Relaxed structures from a DFT study of these cases:
- an O vacancy with added 2 H near the interface of HfO2 on Si(001)
- an O vacancy near the interface of HfO2 on Si(001)

They can include metastable forms and reference structures, such as a clean host or a free molecule. Learned potentials proposed many of the starting structures, and made any amorphous part.

A periodic cell (H6Hf39O89Si104), relaxed in r2SCAN:
238
Lattice="10.8885 0 0 0 10.8885 0 -0.3885 -0.5417 31.6355" pbc="T T T"
O 1.28 9.302 0.154
O 1.165 4.111 0.274
Si 7.617 8.356 0.378
Si 0.141 10.462 0.398
Si 5.337 10.688 0.412
Si 2.393 3.052 0.53
Si 7.415 3.154 0.726
Si 5.805 4.952 0.716
Si 10.854 5.165 0.651
Si 2.36 8.187 0.675
Si 1.22 1.287 1.668
Si 9.3 9.455 1.682
Si 6.507 1.309 1.83
Si 9.276 3.999 1.908
Si 3.95 4.083 1.923
Si 6.669 6.769 1.89
Si 3.898 9.473 1.857
Si 1.12 6.717 1.971
Si 7.979 -0.052 3.098
Si 10.694 2.569 3.126
Si 2.522 -0.021 3.163
Si 5.245 8.093 3.213
Si 10.594 8.121 3.189
Si 5.185 2.625 3.272
Si 2.557 5.408 3.272
Si 8.018 5.436 3.284
Si 9.32 1.271 4.526
Si 1.15 3.978 4.516
Si 1.122 9.488 4.508
Si 6.627 9.483 4.512
Si 3.84 1.278 4.613
Si 6.593 4.028 4.564
Si 3.878 6.773 4.616
Si 9.347 6.771 4.641
Si 5.249 -0.082 5.906
Si 10.658 -0.075 5.909
Si 2.478 2.65 5.933
Si 7.965 2.649 5.894
Si 5.228 5.376 5.943
Si 10.715 5.359 5.915
Si 2.477 8.13 5.911
Si 7.943 8.13 5.928
Si 1.117 1.29 7.277
Si 6.594 1.29 7.274
Si 3.847 4.008 7.291
Si 9.322 4.013 7.256
Si 1.157 6.73 7.293
Si 6.59 6.758 7.277
Si 3.867 9.461 7.263
Si 9.306 9.465 7.297
Si 2.501 -0.068 8.606
Si 5.215 2.639 8.637
Si 10.66 2.658 8.635
Si 7.962 5.387 8.601
Si 5.205 8.089 8.634
Si 10.657 8.083 8.642
Si 7.937 -0.072 8.658
Si 2.502 5.365 8.669
Si 6.584 4.046 9.946
Si 3.833 1.273 9.999
Si 9.301 1.31 9.994
Si 1.12 4 10.03
Si 3.882 6.714 10.016
Si 9.301 6.715 10.012
Si 1.162 9.448 9.965
Si 6.551 9.445 10.009
Si 10.697 -0.062 11.303
Si 7.929 2.709 11.304
Si 2.502 8.076 11.333
Si 5.172 -0.09 11.371
Si 2.487 2.628 11.384
Si 5.242 5.345 11.377
Si 10.656 5.367 11.401
Si 7.884 8.036 11.355
Si 6.513 1.398 12.614
Si 9.3 9.446 12.565
Si 3.873 3.981 12.733
Si 1.192 6.715 12.727
Si 3.834 9.385 12.748
Si 1.124 1.264 12.755
Si 9.241 4.03 12.752
Si 6.556 6.681 12.811
Si 7.928 0.006 13.769
Si 10.626 8.095 13.945
Si 2.475 -0.15 14.104
Si 10.624 2.672 14.064
Si 2.581 5.346 14.121
Si 5.192 2.636 14.152
Si 7.902 5.325 14.233
Si 5.158 8.017 14.168
Si 6.639 9.563 15.12
Si 9.171 1.28 15.266
Si 1.114 4.01 15.415
Si 9.397 6.737 15.413
Si 1.078 9.356 15.405
Si 3.869 1.139 15.479
Si 6.489 3.981 15.67
Si 3.88 6.637 15.707
H 3.733 3.823 16.415
Si 8.116 8.39 16.419
Si 10.344 -0.264 16.522
Si 2.692 2.781 16.639
Si 5.517 -0.048 16.725
Si 0.277 5.818 16.682
Si 1.932 7.563 16.665
Si 7.64 2.262 16.774
O 9.193 9.524 17.182
O 6.574 1.093 17.31
Si 5.212 5.265 17.315
O 6.967 7.783 17.345
O 10.657 0.471 17.968
H 8.37 2.781 17.957
O 4.996 9.892 17.967
H 4.285 4.38 18.132
H 2.07 7.983 18.082
O -0.025 5.388 18.206
O 2.467 2.481 18.255
O 5.982 5.902 18.631
Hf 6.053 8.069 19.106
Hf 9.306 10.283 19.286
Hf 1.083 1.475 19.422
O 7.807 9.028 19.44
O 1.74 10.372 19.507
O 3.963 7.921 19.596
Hf 3.727 10.038 19.704
O 10.631 2.876 19.774
O 8.141 0.931 19.878
O 4.387 1.104 19.939
O 8.655 6.22 19.89
O 6.035 3.071 20.046
Hf 10.165 4.901 19.986
Hf 4.007 3.215 20.237
O 10.205 8.804 20.279
O 2.545 4.611 20.501
Hf 6.904 5.03 20.489
O 5.552 9.772 20.619
O 8.563 3.82 20.661
O 10.562 0.438 20.752
Hf 6.304 0.937 20.777
O 6.603 7.224 20.852
O 2.147 2.027 21.047
O 4.88 5.118 21.072
Hf 3.378 6.662 21.153
Hf 8.488 7.92 21.209
Hf 9.272 2.046 21.376
Hf 0.908 9.635 21.47
O 0.412 5.328 21.553
O 1.568 7.698 21.588
O 2.988 10.119 21.629
O 7.684 9.94 21.908
O 7.368 1.979 22.185
O 4.105 2.921 22.261
Hf 1.719 3.858 22.294
O 4.452 7.722 22.347
O 9.198 6.381 22.445
O 6.963 4.976 22.532
O 5.299 0.502 22.648
O -0.166 2.87 22.553
Hf 3.257 0.9 22.751
O 10.215 8.774 22.823
Hf 5.777 9.128 22.753
O 3.088 5.478 22.951
Hf 0.218 6.809 23.015
Hf 5.073 4.575 23.244
O 1.109 -0.21 23.266
O 7.499 8.017 23.302
O 9.282 0.819 23.398
O 2.093 2.295 23.676
Hf 8.675 9.809 23.743
Hf 7.898 6.054 24.042
Hf 0.262 1.525 24.091
Hf 6.833 1.531 24.097
O 0.915 5.082 24.073
O 6.042 3.29 24.422
O 1.683 7.771 24.357
O 6.73 10.402 24.444
O 3.347 -0.214 24.492
O 5.779 6.04 24.526
O 5.029 8.633 24.756
O 9.992 6.702 24.859
Hf 2.67 6.035 24.969
O 3.717 4.282 25.106
O 8.603 4.459 25.232
Hf 1.702 9.618 25.276
O 0.306 2.904 25.547
O 5.168 1.374 25.591
O 8.91 9.65 25.728
O 0.768 0.442 25.798
O 8.041 1.547 25.773
Hf -0.315 4.845 25.784
O 7.705 7.068 25.878
Hf 4.83 10.312 25.895
Hf 5.727 7.298 26.108
Hf 4.428 3.027 26.42
O 3.714 6.881 26.5
O 1.468 5.704 26.568
Hf 9.461 7.804 26.593
O 0.394 8.755 26.74
O 3.097 9.531 26.785
Hf 7.849 3.316 26.855
O 5.989 4.211 26.914
O 6.27 9.229 27.064
Hf 8.055 -0.112 27.332
O 2.556 2.724 27.349
Hf 0.524 1.861 27.366
O 9.826 3.415 27.366
O 9.95 6.026 27.529
O 4.545 0.35 27.944
O 9.863 0.533 27.874
O 7.138 1.72 28.03
Hf 2.407 6.711 28.145
O 6.162 6.754 28.118
O 8.947 8.933 28.232
O 1.478 0.257 28.558
O 3.734 5.308 28.671
Hf -0.026 9.756 28.702
O 4.778 2.97 28.779
O 7.876 4.344 28.753
Hf 3.162 9.97 28.814
Hf 5.912 4.912 28.894
Hf 10.149 4.656 29.03
O 1.676 8.504 29.015
O 0.583 3.009 29.097
O 6.969 -0.431 29.213
Hf 2.56 3.648 29.163
O 1.262 5.401 29.202
O 4.378 8.425 29.209
Hf 6.367 8.496 29.187
Hf 5.683 1.187 29.29
O 7.476 7.338 30.487
O 10.221 10.269 30.52
O 4.422 -0.052 30.625
O 2.793 2.435 30.744
O 5.358 4.861 30.8
H 7.239 2.278 30.879
O 9.784 5.131 30.918
H 2.625 6.966 31.157
O 6.065 8.995 31.566

A periodic cell (H6Hf39O89Si104, charge +1, net moment 1 μB), relaxed in r2SCAN:
238
Lattice="10.8885 0 0 0 10.8885 0 -0.3885 -0.5417 31.6355" pbc="T T T"
O 1.315 9.332 0.155
O 1.192 4.131 0.263
Si 7.63 8.362 0.375
Si 0.155 10.471 0.404
Si 5.346 10.688 0.423
Si 2.411 3.061 0.527
Si 7.439 3.163 0.721
Si 5.823 4.958 0.718
Si 10.875 5.175 0.652
Si 2.382 8.203 0.677
Si 1.239 1.302 1.668
Si 9.317 9.462 1.683
Si 6.529 1.319 1.825
Si 9.3 4.007 1.909
Si 3.971 4.091 1.922
Si 6.691 6.777 1.889
Si 3.918 9.48 1.871
Si 1.14 6.731 1.968
Si 8.005 -0.036 3.098
Si 10.723 2.587 3.13
Si 2.546 -0.001 3.166
Si 5.277 8.107 3.217
Si 10.62 8.136 3.19
Si 5.213 2.639 3.27
Si 2.585 5.426 3.269
Si 8.049 5.452 3.282
Si 9.35 1.288 4.525
Si 1.184 3.998 4.518
Si 1.15 9.507 4.508
Si 6.658 9.499 4.515
Si 3.87 1.297 4.615
Si 6.624 4.045 4.56
Si 3.91 6.791 4.615
Si 9.377 6.786 4.642
Si 5.285 -0.06 5.907
Si 10.692 -0.052 5.909
Si 2.517 2.675 5.937
Si 8.001 2.672 5.892
Si 5.266 5.4 5.939
Si 10.752 5.382 5.916
Si 7.979 8.149 5.929
Si 2.512 8.154 5.908
Si 1.156 1.313 7.277
Si 6.633 1.315 7.271
Si 3.89 4.04 7.289
Si 9.364 4.034 7.256
Si 1.196 6.758 7.291
Si 6.631 6.776 7.28
Si 3.904 9.484 7.263
Si 9.343 9.487 7.295
Si 2.543 -0.041 8.609
Si 5.264 2.678 8.63
Si 10.705 2.683 8.637
Si 8.014 5.412 8.606
Si 5.246 8.113 8.629
Si 10.702 8.116 8.641
Si 7.982 -0.043 8.653
Si 2.546 5.399 8.668
Si 3.875 1.323 9.982
Si 9.353 1.329 9.996
Si 1.169 4.029 10.025
Si 6.645 4.066 9.954
Si 9.358 6.745 10.014
Si 3.922 6.752 10.019
Si 1.198 9.482 9.974
Si 6.594 9.474 9.996
Si -0.139 -0.023 11.326
Si 5.216 -0.04 11.336
Si 7.995 2.724 11.316
Si 2.54 8.116 11.344
Si 7.946 8.083 11.341
Si 2.531 2.662 11.385
Si 5.297 5.38 11.36
Si 10.722 5.402 11.405
Si 6.577 1.391 12.608
Si 9.355 9.477 12.583
Si 3.94 4.009 12.713
Si 3.85 9.496 12.716
Si 1.173 1.317 12.785
Si 9.332 4.037 12.755
Si 1.258 6.739 12.753
Si 6.608 6.733 12.776
Si 8 0.038 13.813
Si 10.684 8.126 13.96
Si 5.255 2.645 14.108
Si -0.162 2.733 14.141
Si 2.702 5.385 14.133
Si 5.198 8.133 14.06
Si 2.517 -0.071 14.158
Si 7.958 5.353 14.171
Si 6.654 9.604 15.137
Si 9.217 1.339 15.314
Si 9.449 6.727 15.401
Si 1.096 9.408 15.44
Si 3.941 1.243 15.537
Si 1.281 4.09 15.492
Si 3.987 6.797 15.608
Si 6.477 3.999 15.708
Si 8.086 8.322 16.383
H 5.136 3.954 16.538
Si 10.279 10.585 16.57
Si 0.343 5.865 16.73
Si 2.007 7.617 16.664
Si 5.535 -0.032 16.763
Si 7.651 2.286 16.829
Si 2.4 2.475 16.822
H 1.278 1.459 16.942
Si 5.9 6.05 16.988
O 6.863 7.487 17.23
O 9.117 9.446 17.175
O 6.618 1.083 17.35
H 8.367 2.814 18.016
O 4.996 9.87 17.97
O 10.487 0.381 18.056
H 2.191 8.035 18.072
O -0.021 5.442 18.243
O 2.641 2.665 18.457
O 5.743 5.851 18.606
Hf 5.947 8.057 19.21
O 7.736 8.911 19.312
Hf 9.2 10.25 19.336
Hf 1.045 1.474 19.373
O 1.705 10.394 19.439
O 3.892 7.925 19.635
O 10.583 2.862 19.728
Hf 3.66 10.037 19.704
O 8.064 0.915 19.895
O 8.545 6.149 19.85
O 4.327 1.07 19.965
O 5.963 3.036 20.04
Hf 10.104 4.872 19.985
Hf 3.922 3.196 20.254
O 10.134 8.762 20.286
O 2.495 4.62 20.539
Hf 6.838 4.96 20.508
O 5.523 9.733 20.606
O 10.529 0.42 20.744
O 8.513 3.773 20.677
Hf 6.232 0.947 20.788
O 6.529 7.182 20.873
O 2.069 2.007 21.041
O 4.83 5.087 21.092
Hf 3.31 6.636 21.183
Hf 8.444 7.863 21.214
Hf 9.226 2.007 21.392
Hf 0.839 9.614 21.475
O 0.344 5.292 21.553
O 1.513 7.671 21.584
O 2.91 10.092 21.604
O 7.726 9.843 21.823
O 7.317 1.947 22.204
O 4.038 2.882 22.275
Hf 1.658 3.832 22.314
O 9.148 6.345 22.424
O 4.397 7.713 22.365
O 6.917 4.921 22.537
O 5.24 0.451 22.633
O -0.22 2.846 22.555
Hf 3.194 0.862 22.755
O 10.198 8.736 22.825
Hf 5.745 9.093 22.757
O 3.04 5.463 22.966
Hf 0.178 6.778 23.018
O 1.066 -0.232 23.262
Hf 5.012 4.546 23.26
O 7.464 7.981 23.294
O 9.248 0.783 23.373
O 2.038 2.264 23.682
Hf 8.648 9.775 23.732
Hf 7.858 6.015 24.048
Hf 0.211 1.499 24.104
Hf 6.799 1.502 24.125
O 0.874 5.053 24.075
O 5.951 3.246 24.44
O 1.64 7.747 24.355
O 6.733 10.368 24.369
O 3.302 -0.239 24.497
O 5.748 6.016 24.523
O 9.946 6.673 24.849
O 5.012 8.624 24.76
Hf 2.629 6.021 24.984
O 3.675 4.269 25.11
O 8.566 4.426 25.233
Hf 1.654 9.589 25.288
O 5.165 1.317 25.618
O 0.27 2.881 25.55
O 8.886 9.628 25.715
O 0.728 0.417 25.798
O 8.023 1.527 25.768
Hf 10.538 4.822 25.791
O 7.674 7.043 25.871
Hf 4.763 10.276 25.926
Hf 5.702 7.278 26.113
Hf 4.427 3.009 26.403
O 3.684 6.873 26.498
O 1.432 5.691 26.575
Hf 9.428 7.783 26.596
O 0.362 8.726 26.743
O 3.046 9.516 26.803
Hf 7.833 3.298 26.883
O 5.976 4.202 26.905
O 6.242 9.216 27.055
Hf 8.029 -0.13 27.333
O 2.544 2.704 27.34
Hf 0.508 1.844 27.375
O 9.81 3.403 27.376
O 9.916 6.008 27.529
O 9.836 0.519 27.874
O 4.506 0.324 27.965
O 7.11 1.699 28.024
O 6.143 6.745 28.118
Hf 2.386 6.704 28.155
O 8.914 8.92 28.227
O 1.449 0.242 28.562
O 3.717 5.299 28.671
Hf -0.057 9.743 28.709
O 4.764 2.958 28.763
O 7.853 4.326 28.76
Hf 5.889 4.902 28.894
Hf 3.13 9.955 28.853
Hf 10.142 4.647 29.04
O 1.645 8.49 29.023
O 0.573 2.995 29.098
O 6.943 -0.443 29.207
Hf 2.551 3.632 29.154
O 1.244 5.39 29.201
O 4.352 8.407 29.207
Hf 6.347 8.484 29.195
Hf 5.655 1.173 29.295
O 7.478 7.342 30.481
O 10.211 10.259 30.526
O 4.408 -0.066 30.634
O 2.803 2.428 30.736
O 5.357 4.86 30.8
H 7.254 2.286 30.873
O 9.786 5.133 30.923
H 2.648 6.986 31.157
O 6.069 8.994 31.561

A periodic cell (H6Hf39O89Si104, charge +1, net moment 1 μB), relaxed in r2SCAN:
238
Lattice="10.8885 0 0 0 10.8885 0 -0.3885 -0.5417 31.6355" pbc="T T T"
O 1.335 9.335 0.161
O 1.198 4.134 0.281
Si 7.65 8.373 0.379
Si 0.167 10.467 0.395
Si 5.373 10.705 0.422
Si 2.415 3.061 0.532
Si 10.875 5.177 0.646
Si 7.457 3.167 0.726
Si 5.839 4.96 0.716
Si 2.402 8.205 0.674
Si 1.244 1.301 1.667
Si 9.336 9.465 1.689
Si 6.547 1.328 1.837
Si 9.31 4.013 1.918
Si 3.984 4.092 1.919
Si 6.705 6.782 1.887
Si 3.938 9.488 1.864
Si 1.15 6.735 1.959
Si 8.022 -0.031 3.103
Si 10.734 2.589 3.133
Si 2.559 0.001 3.162
Si 5.289 8.112 3.216
Si 10.637 8.14 3.193
Si 5.227 2.647 3.276
Si 2.595 5.429 3.262
Si 8.058 5.458 3.287
Si 9.364 1.291 4.529
Si 1.196 4.002 4.514
Si 1.165 9.511 4.506
Si 6.671 9.503 4.514
Si 3.88 1.301 4.612
Si 6.636 4.052 4.564
Si 3.92 6.793 4.609
Si 9.39 6.792 4.642
Si 5.296 -0.056 5.909
Si 10.706 -0.05 5.916
Si 2.527 2.679 5.94
Si 8.012 2.675 5.899
Si 5.275 5.405 5.944
Si 10.764 5.384 5.918
Si 2.525 8.156 5.911
Si 7.992 8.156 5.935
Si 1.167 1.318 7.278
Si 6.645 1.317 7.272
Si 3.902 4.04 7.29
Si 9.374 4.039 7.255
Si 1.208 6.76 7.289
Si 6.639 6.784 7.278
Si 3.915 9.488 7.261
Si 9.356 9.492 7.299
Si 2.554 -0.038 8.616
Si 5.274 2.675 8.644
Si 10.714 2.689 8.645
Si 8.018 5.415 8.609
Si 5.259 8.124 8.64
Si 7.992 -0.038 8.666
Si 2.56 5.4 8.675
Si 10.714 8.116 8.651
Si 3.889 1.314 9.993
Si 9.36 1.339 10.002
Si 1.183 4.032 10.024
Si 6.651 4.07 9.956
Si 9.36 6.747 10.01
Si 3.936 6.755 10.018
Si 1.212 9.485 9.974
Si 6.605 9.482 10.009
Si -0.131 -0.02 11.331
Si 8.001 2.736 11.336
Si 5.23 -0.041 11.377
Si 2.543 2.662 11.396
Si 5.306 5.384 11.377
Si 10.725 5.402 11.404
Si 2.557 8.122 11.351
Si 7.948 8.08 11.359
Si 6.571 1.425 12.635
Si 9.36 9.482 12.58
Si 3.938 4.018 12.718
Si 1.25 6.749 12.73
Si 3.88 9.46 12.749
Si 1.19 1.308 12.784
Si 9.347 4.052 12.761
Si 6.628 6.719 12.797
Si 7.997 0.041 13.82
Si 10.694 8.14 13.966
Si -0.155 2.726 14.138
Si 2.663 5.395 14.115
Si 5.219 8.083 14.129
Si 2.545 -0.077 14.163
Si 5.263 2.698 14.159
Si 7.997 5.359 14.205
Si 6.675 9.591 15.136
Si 9.243 1.324 15.31
Si 9.465 6.758 15.405
Si 1.117 9.412 15.438
Si 3.963 1.25 15.524
Si 1.274 4.083 15.479
Si 6.595 4.032 15.617
Si 3.942 6.731 15.634
Si 8.105 8.343 16.445
Si 10.322 10.601 16.584
H 1.269 1.406 16.735
Si 0.341 5.864 16.727
Si 1.998 7.615 16.661
Si 5.557 -0.031 16.761
Si 7.682 2.296 16.799
Si 2.372 2.43 16.789
Si 5.202 5.277 17.117
O 9.164 9.478 17.192
O 6.627 1.11 17.312
O 6.95 7.661 17.311
H 4.154 4.251 17.476
H 8.378 2.831 17.993
O 5.004 9.888 17.964
O 10.541 0.397 18.063
H 2.188 8.034 18.067
O -0.005 5.412 18.23
O 2.567 2.532 18.434
O 5.784 5.792 18.57
Hf 5.989 7.985 19.073
Hf 9.23 10.229 19.336
Hf 1.041 1.424 19.44
O 7.736 8.953 19.404
O 1.705 10.333 19.498
O 3.919 7.875 19.586
Hf 3.688 9.984 19.722
O 10.598 2.84 19.754
O 8.089 0.899 19.887
O 8.59 6.144 19.85
O 4.347 1.036 19.974
O 5.972 3.019 20.003
Hf 10.124 4.856 19.984
Hf 3.945 3.151 20.249
O 10.137 8.744 20.312
O 2.499 4.566 20.52
Hf 6.842 4.945 20.466
O 5.512 9.702 20.624
O 8.522 3.766 20.663
O 10.526 0.395 20.773
Hf 6.258 0.869 20.793
O 6.536 7.122 20.785
O 2.087 1.964 21.076
O 4.831 5.051 21.076
Hf 3.341 6.608 21.156
Hf 8.406 7.845 21.188
Hf 9.223 2.001 21.389
Hf 0.863 9.586 21.484
O 0.357 5.28 21.553
O 1.532 7.648 21.584
O 2.945 10.061 21.632
O 7.654 9.895 21.878
O 7.315 1.937 22.187
O 4.065 2.857 22.271
Hf 1.668 3.815 22.309
O 4.425 7.67 22.341
O 9.154 6.346 22.424
O 6.922 4.926 22.511
O -0.215 2.829 22.56
O 5.254 0.441 22.656
Hf 3.204 0.853 22.76
Hf 5.72 9.095 22.765
O 10.203 8.739 22.853
O 3.053 5.434 22.952
Hf 0.178 6.77 23.011
Hf 5.034 4.524 23.243
O 1.086 -0.243 23.266
O 7.443 7.968 23.258
O 9.239 0.771 23.388
O 2.048 2.254 23.69
Hf 8.638 9.76 23.728
Hf 7.856 6.007 24.027
Hf 0.218 1.481 24.098
Hf 6.797 1.488 24.104
O 0.879 5.041 24.067
O 6.013 3.251 24.429
O 1.651 7.73 24.355
O 6.703 10.353 24.439
O 3.311 -0.259 24.502
O 5.744 5.998 24.517
O 9.952 6.66 24.846
O 4.988 8.592 24.759
Hf 2.636 5.994 24.964
O 3.683 4.239 25.101
O 8.566 4.421 25.218
Hf 1.67 9.574 25.281
O 0.267 2.862 25.548
O 5.14 1.331 25.588
O 8.894 9.618 25.712
O 0.735 0.398 25.801
O 8.02 1.514 25.763
Hf 10.533 4.804 25.776
O 7.668 7.042 25.851
Hf 4.799 10.272 25.902
Hf 5.692 7.256 26.106
Hf 4.401 2.99 26.415
O 3.678 6.836 26.499
O 1.427 5.658 26.556
Hf 9.425 7.77 26.582
O 0.369 8.703 26.75
Hf 7.812 3.291 26.847
O 3.071 9.485 26.795
O 5.953 4.194 26.903
O 6.25 9.201 27.054
Hf 8.029 -0.132 27.313
O 2.525 2.695 27.347
Hf 0.496 1.827 27.369
O 9.788 3.381 27.363
O 9.909 5.99 27.517
O 4.51 0.328 27.941
O 9.836 0.497 27.874
O 7.105 1.701 28.009
Hf 2.345 6.67 28.129
O 6.136 6.735 28.117
O 8.909 8.898 28.223
O 1.45 0.221 28.558
O 7.841 4.323 28.747
O 3.69 5.294 28.688
Hf -0.052 9.721 28.694
O 4.749 2.955 28.771
Hf 3.141 9.932 28.814
Hf 5.874 4.893 28.883
Hf 10.103 4.623 29.024
O 1.663 8.466 29.016
O 0.547 2.977 29.099
O 6.956 -0.437 29.196
Hf 2.524 3.624 29.157
O 1.214 5.37 29.193
Hf 6.391 8.483 29.176
Hf 5.652 1.168 29.277
O 4.41 8.456 29.256
O 7.505 7.35 30.492
O 10.215 10.237 30.52
O 4.443 -0.026 30.654
O 2.792 2.425 30.741
O 5.37 4.861 30.802
H 7.288 2.286 30.886
O 9.775 5.113 30.921
H 2.666 6.981 31.158
O 6.107 9.017 31.589

A periodic cell (H6Hf39O89Si104, charge +2), relaxed in r2SCAN:
238
Lattice="10.8885 0 0 0 10.8885 0 -0.3885 -0.5417 31.6355" pbc="T T T"
O 1.35 9.33 0.168
O 1.205 4.125 0.292
Si 7.662 8.371 0.375
Si 0.178 10.458 0.39
Si 5.39 10.707 0.423
Si 2.427 3.055 0.526
Si -0.005 5.171 0.644
Si 7.473 3.161 0.724
Si 5.853 4.952 0.711
Si 2.419 8.197 0.667
Si 1.257 1.293 1.66
Si 9.35 9.458 1.688
Si 6.563 1.325 1.84
Si 9.32 4.007 1.92
Si 4 4.084 1.916
Si 6.718 6.776 1.883
Si 3.953 9.482 1.859
Si 1.165 6.729 1.954
Si 8.037 -0.039 3.103
Si 10.751 2.58 3.13
Si 2.572 -0.007 3.157
Si 5.303 8.104 3.213
Si 10.653 8.132 3.19
Si 5.242 2.641 3.277
Si 2.61 5.421 3.258
Si 8.069 5.451 3.288
Si 9.372 1.291 4.523
Si 1.204 4.001 4.506
Si 1.173 9.511 4.501
Si 6.679 9.501 4.509
Si 3.886 1.3 4.604
Si 6.641 4.052 4.562
Si 3.927 6.793 4.603
Si 9.396 6.792 4.636
Si 5.304 -0.059 5.907
Si 10.717 -0.052 5.916
Si 2.537 2.676 5.939
Si 8.021 2.671 5.899
Si 5.283 5.403 5.944
Si 10.773 5.379 5.916
Si 2.534 8.153 5.911
Si 8 8.152 5.936
Si 9.374 4.044 7.249
Si 1.169 1.325 7.273
Si 6.644 1.321 7.266
Si 3.901 4.046 7.283
Si 1.206 6.765 7.282
Si 6.638 6.788 7.274
Si 3.917 9.494 7.255
Si 9.356 9.499 7.294
Si 2.558 -0.035 8.617
Si 5.276 2.679 8.644
Si 10.717 2.693 8.647
Si 8.019 5.415 8.612
Si 5.262 8.128 8.641
Si 7.993 -0.035 8.669
Si 2.56 5.402 8.675
Si 10.716 8.118 8.652
Si 3.883 1.328 9.988
Si 9.354 1.35 9.998
Si 1.177 4.044 10.021
Si 6.642 4.079 9.953
Si 3.93 6.765 10.011
Si 9.353 6.756 10.005
Si 1.207 9.496 9.97
Si 6.6 9.493 10.006
Si -0.136 -0.012 11.332
Si 7.997 2.744 11.341
Si 5.227 -0.033 11.382
Si 2.539 2.669 11.401
Si 5.299 5.392 11.379
Si 10.72 5.41 11.409
Si 2.554 8.129 11.352
Si 7.944 8.088 11.364
Si 6.561 1.438 12.633
Si 9.355 9.492 12.578
Si 3.931 4.03 12.716
Si 1.246 6.757 12.728
Si 3.872 9.471 12.744
Si 1.181 1.318 12.782
Si 9.337 4.066 12.76
Si 6.619 6.729 12.795
Si 7.993 0.05 13.831
Si 10.69 8.15 13.972
Si -0.164 2.736 14.141
Si 2.657 5.406 14.123
Si 5.208 8.091 14.136
Si 2.54 -0.069 14.166
Si 5.261 2.711 14.164
Si 7.986 5.368 14.212
Si 6.658 9.604 15.131
Si 9.234 1.341 15.315
Si 9.454 6.769 15.401
Si 1.111 9.423 15.44
Si 3.958 1.264 15.512
Si 1.262 4.095 15.474
Si 6.586 4.045 15.622
Si 3.933 6.742 15.641
Si 8.091 8.357 16.459
Si 10.315 -0.274 16.592
H 1.256 1.395 16.67
Si 0.33 5.875 16.738
Si 1.989 7.629 16.671
Si 5.547 -0.02 16.769
Si 7.675 2.309 16.812
Si 2.349 2.424 16.779
Si 5.191 5.284 17.128
O 9.154 9.49 17.184
O 6.619 1.12 17.306
O 6.928 7.67 17.302
H 4.141 4.258 17.477
H 8.367 2.844 18.008
O 4.987 9.897 17.955
O 10.537 0.405 18.067
H 2.182 8.046 18.076
O -0.012 5.411 18.231
O 2.538 2.512 18.417
O 5.778 5.798 18.572
Hf 5.984 7.986 19.092
Hf 9.225 10.233 19.347
O 7.739 8.948 19.394
Hf 1.032 1.422 19.465
O 1.695 10.327 19.501
O 3.914 7.875 19.583
Hf 3.679 9.985 19.727
O 10.589 2.84 19.758
O 8.582 6.139 19.843
O 8.083 0.903 19.887
O 4.344 1.036 19.967
O 5.972 3.019 19.999
Hf 10.116 4.854 19.994
Hf 3.946 3.148 20.261
O 10.137 8.741 20.307
O 2.497 4.558 20.519
Hf 6.841 4.942 20.477
O 5.514 9.698 20.612
O 8.52 3.766 20.678
O 10.517 0.392 20.782
Hf 6.252 0.868 20.795
O 6.537 7.121 20.793
O 2.088 1.961 21.083
O 4.83 5.047 21.078
Hf 3.336 6.603 21.159
Hf 8.412 7.844 21.192
Hf 9.216 1.998 21.402
Hf 0.859 9.577 21.488
O 0.359 5.277 21.554
O 1.53 7.643 21.584
O 2.942 10.058 21.633
O 7.662 9.886 21.867
O 7.305 1.934 22.191
O 4.071 2.848 22.274
Hf 1.665 3.813 22.316
O 4.42 7.67 22.338
O 9.152 6.336 22.417
O 6.919 4.917 22.517
O -0.216 2.825 22.563
O 5.251 0.427 22.652
Hf 3.203 0.844 22.77
O 10.197 8.73 22.845
Hf 5.722 9.087 22.764
O 3.051 5.432 22.951
Hf 0.175 6.765 23.013
Hf 5.031 4.52 23.25
O 1.082 -0.252 23.27
O 7.447 7.965 23.259
O 9.236 0.771 23.386
O 2.047 2.249 23.692
Hf 8.638 9.758 23.728
Hf 7.856 6.003 24.029
Hf 0.217 1.475 24.102
Hf 6.795 1.484 24.11
O 0.878 5.035 24.067
O 6.004 3.247 24.443
O 1.646 7.726 24.354
O 6.708 10.349 24.432
O 3.307 -0.267 24.506
O 5.744 5.996 24.515
O 9.948 6.655 24.844
O 4.992 8.589 24.755
Hf 2.634 5.993 24.964
O 3.68 4.238 25.097
O 8.565 4.416 25.216
Hf 1.667 9.568 25.283
O 0.267 2.857 25.55
O 5.14 1.321 25.584
O 8.9 9.615 25.711
O 0.733 0.392 25.804
O 8.022 1.512 25.762
Hf 10.532 4.798 25.775
O 7.667 7.036 25.853
Hf 4.798 10.265 25.904
Hf 5.691 7.251 26.105
Hf 4.407 2.989 26.405
O 3.676 6.832 26.499
O 1.425 5.652 26.555
Hf 9.422 7.764 26.582
Hf 7.813 3.291 26.847
O 0.371 8.694 26.756
O 3.072 9.476 26.797
O 5.953 4.197 26.902
O 6.252 9.198 27.051
Hf 8.032 -0.131 27.31
O 2.529 2.693 27.342
Hf 0.499 1.823 27.371
O 9.789 3.377 27.365
O 9.909 5.985 27.516
O 4.509 0.325 27.939
O 9.839 0.492 27.876
O 7.105 1.702 28.005
Hf 2.337 6.665 28.124
O 6.135 6.735 28.117
O 8.906 8.893 28.222
O 1.452 0.216 28.56
O 7.84 4.322 28.748
O 3.688 5.297 28.691
Hf -0.05 9.716 28.688
O 4.749 2.955 28.768
Hf 3.143 9.925 28.81
Hf 5.873 4.892 28.879
Hf 10.103 4.619 29.022
O 1.669 8.46 29.02
O 0.552 2.974 29.1
Hf 2.529 3.622 29.149
O 6.96 -0.435 29.194
O 1.211 5.366 29.194
Hf 6.405 8.484 29.168
Hf 5.651 1.167 29.27
O 4.428 8.472 29.274
O 7.515 7.349 30.492
O 10.218 10.224 30.521
O 4.46 -0.013 30.667
O 2.801 2.424 30.738
O 5.373 4.856 30.803
H 7.315 2.278 30.889
O 9.776 5.103 30.925
H 2.683 6.974 31.153
O 6.126 9.021 31.604
